Relaxed structures from a DFT study of the etch step COF2(g) → COF (on 1 Mg and 1 O) + F (on 2 Mg) (COF2 breaking its C-F bond) on bare MgO(100)

They can include metastable forms, forms that only their symmetry keeps from distorting, and reference structures, such as a clean host or a free molecule. Many lattices were held, and may come from another functional. Learned potentials proposed many of the starting structures, and made any amorphous part.

A slab (1 C, 2 F, 48 Mg and 49 O atoms), relaxed in r2SCAN+rVV10 with the first 32 atoms held:
100
Lattice="11.8655 0 0 0 11.8655 0 0 0 20" pbc="T T F"
O 1.464 1.476 6
O 4.431 1.476 6
O 7.397 1.476 6
O 10.364 1.476 6
Mg 2.948 2.96 6.04
Mg 5.915 2.96 6.04
Mg 8.881 2.96 6.04
Mg 11.847 2.96 6.04
O 1.464 4.442 6
O 4.431 4.442 6
O 7.397 4.442 6
O 10.364 4.442 6
Mg 2.948 5.926 6.04
Mg 5.915 5.926 6.04
Mg 8.881 5.926 6.04
Mg 11.847 5.926 6.04
O 1.464 7.408 6
O 4.431 7.408 6
O 7.397 7.408 6
O 10.364 7.408 6
Mg 2.948 8.892 6.04
Mg 5.915 8.892 6.04
Mg 8.881 8.892 6.04
Mg 11.847 8.892 6.04
O 1.464 10.375 6
O 4.431 10.375 6
O 7.397 10.375 6
O 10.364 10.375 6
Mg 2.948 11.859 6.04
Mg 5.915 11.859 6.04
Mg 8.881 11.859 6.04
Mg 11.847 11.859 6.04
O 2.929 0.015 8.149
Mg 1.449 1.478 8.051
Mg 4.431 1.473 8.129
Mg 7.4 1.477 8.11
Mg 10.371 1.481 8.145
O 2.93 2.937 8.142
O 5.909 2.962 8.11
O 8.88 2.964 8.11
Mg 1.457 4.44 8.13
Mg 7.4 4.445 8.114
Mg 10.364 4.444 8.121
Mg 4.44 4.454 8.107
O 2.955 5.925 8.104
O 5.917 5.928 8.109
O 8.878 5.928 8.109
O 11.845 5.926 8.108
Mg 1.466 7.409 8.106
Mg 4.435 7.409 8.111
Mg 7.399 7.41 8.111
Mg 10.361 7.407 8.112
O 2.956 8.892 8.106
O 5.916 8.891 8.111
O 8.877 8.888 8.107
O 11.846 8.892 8.106
Mg 1.466 10.374 8.132
Mg 4.437 10.37 8.114
Mg 7.399 10.372 8.114
Mg 10.357 10.369 8.112
O 5.91 11.857 8.112
O 8.879 11.855 8.109
O 0 0.007 8.151
O 0 2.944 8.155
O 4.428 1.484 10.216
O 7.391 1.476 10.219
O 10.35 1.479 10.201
Mg 3.027 3.049 10.206
Mg 5.931 2.96 10.187
Mg 8.867 2.957 10.188
O 7.395 4.443 10.223
O 1.488 4.459 10.185
O 4.454 4.461 10.221
O 10.336 4.479 10.226
Mg 2.949 5.941 10.181
Mg 5.921 5.931 10.188
Mg 8.879 5.933 10.19
Mg 11.851 5.946 10.184
O 1.468 7.406 10.215
O 4.434 7.409 10.222
O 7.398 7.409 10.226
O 10.367 7.41 10.22
Mg 2.948 8.874 10.184
Mg 5.922 8.889 10.19
Mg 8.877 8.887 10.187
Mg 11.852 8.874 10.184
O 10.335 10.34 10.21
O 1.485 10.35 10.195
O 4.454 10.36 10.229
O 7.397 10.377 10.223
Mg 3.026 11.778 10.247
Mg 5.93 11.86 10.188
Mg 8.871 11.862 10.188
Mg 11.751 11.747 10.272
Mg 11.752 3.077 10.355
O 1.518 1.42 10.482
C 1.237 1.552 11.846
F 0.41 0.283 12.154
O 0.652 2.572 12.223
F 2.419 1.189 12.516

A slab (1 C, 2 F, 48 Mg and 49 O atoms), relaxed in r2SCAN+rVV10 with the first 32 atoms held:
100
Lattice="11.8655 0 0 0 11.8655 0 0 0 20" pbc="T T F"
O 1.464 1.476 6
O 4.431 1.476 6
O 7.397 1.476 6
O 10.364 1.476 6
Mg 2.948 2.96 6.04
Mg 5.915 2.96 6.04
Mg 8.881 2.96 6.04
Mg 11.847 2.96 6.04
O 1.464 4.442 6
O 4.431 4.442 6
O 7.397 4.442 6
O 10.364 4.442 6
Mg 2.948 5.926 6.04
Mg 5.915 5.926 6.04
Mg 8.881 5.926 6.04
Mg 11.847 5.926 6.04
O 1.464 7.408 6
O 4.431 7.408 6
O 7.397 7.408 6
O 10.364 7.408 6
Mg 2.948 8.892 6.04
Mg 5.915 8.892 6.04
Mg 8.881 8.892 6.04
Mg 11.847 8.892 6.04
O 1.464 10.375 6
O 4.431 10.375 6
O 7.397 10.375 6
O 10.364 10.375 6
Mg 2.948 11.859 6.04
Mg 5.915 11.859 6.04
Mg 8.881 11.859 6.04
Mg 11.847 11.859 6.04
Mg 1.44 1.456 8.002
O 0.009 0.017 8.143
O 2.938 0.04 8.141
O 5.905 -0.001 8.112
O 8.866 0.008 8.095
Mg 4.436 1.472 8.12
Mg 7.405 1.475 8.104
O 5.906 2.963 8.115
O 8.891 2.959 8.126
Mg 1.455 4.442 8.143
Mg 7.407 4.449 8.118
Mg 4.449 4.468 8.101
Mg 10.357 4.452 8.126
O 2.946 5.916 8.123
O 5.917 5.926 8.107
O 8.883 5.925 8.117
O 11.85 5.916 8.132
Mg 1.442 7.438 8.135
Mg 4.431 7.413 8.111
Mg 7.403 7.411 8.102
Mg 10.38 7.438 8.14
O 2.963 8.886 8.102
O 5.912 8.889 8.104
O 8.86 8.872 8.088
O 11.849 8.89 8.099
Mg 1.438 10.367 8.135
Mg 4.44 10.362 8.105
Mg 7.403 10.368 8.107
Mg 10.372 10.357 8.106
Mg 10.385 1.447 8.169
O 0.01 2.932 8.187
O 2.923 2.931 8.152
O 10.228 10.339 10.084
O 1.562 10.4 10.125
O 4.408 1.491 10.237
O 7.392 1.477 10.221
Mg 5.947 2.966 10.186
Mg 8.861 2.953 10.2
Mg 3.079 3.076 10.173
O 1.491 4.395 10.243
O 7.397 4.442 10.229
O 4.468 4.472 10.225
O 10.33 4.476 10.238
Mg 5.928 5.944 10.186
Mg 8.878 5.943 10.199
Mg 2.952 5.958 10.197
Mg 11.839 5.974 10.206
O 4.435 7.411 10.221
O 7.391 7.407 10.218
Mg 2.944 8.882 10.178
Mg 5.922 8.889 10.184
Mg 8.865 8.886 10.171
O 4.473 10.358 10.221
O 7.372 10.374 10.213
Mg 3.053 11.744 10.208
Mg 5.939 11.848 10.184
Mg 8.858 11.834 10.168
O 10.393 1.447 10.268
Mg 11.71 3.07 10.332
O 1.468 7.407 10.265
O 10.359 7.413 10.263
Mg 11.83 8.957 10.503
Mg 11.704 11.575 10.493
O 1.592 1.388 10.839
C 1.283 1.735 12.05
F 11.803 10.364 12.064
O 0.424 2.526 12.364
F 2.04 1.148 12.979
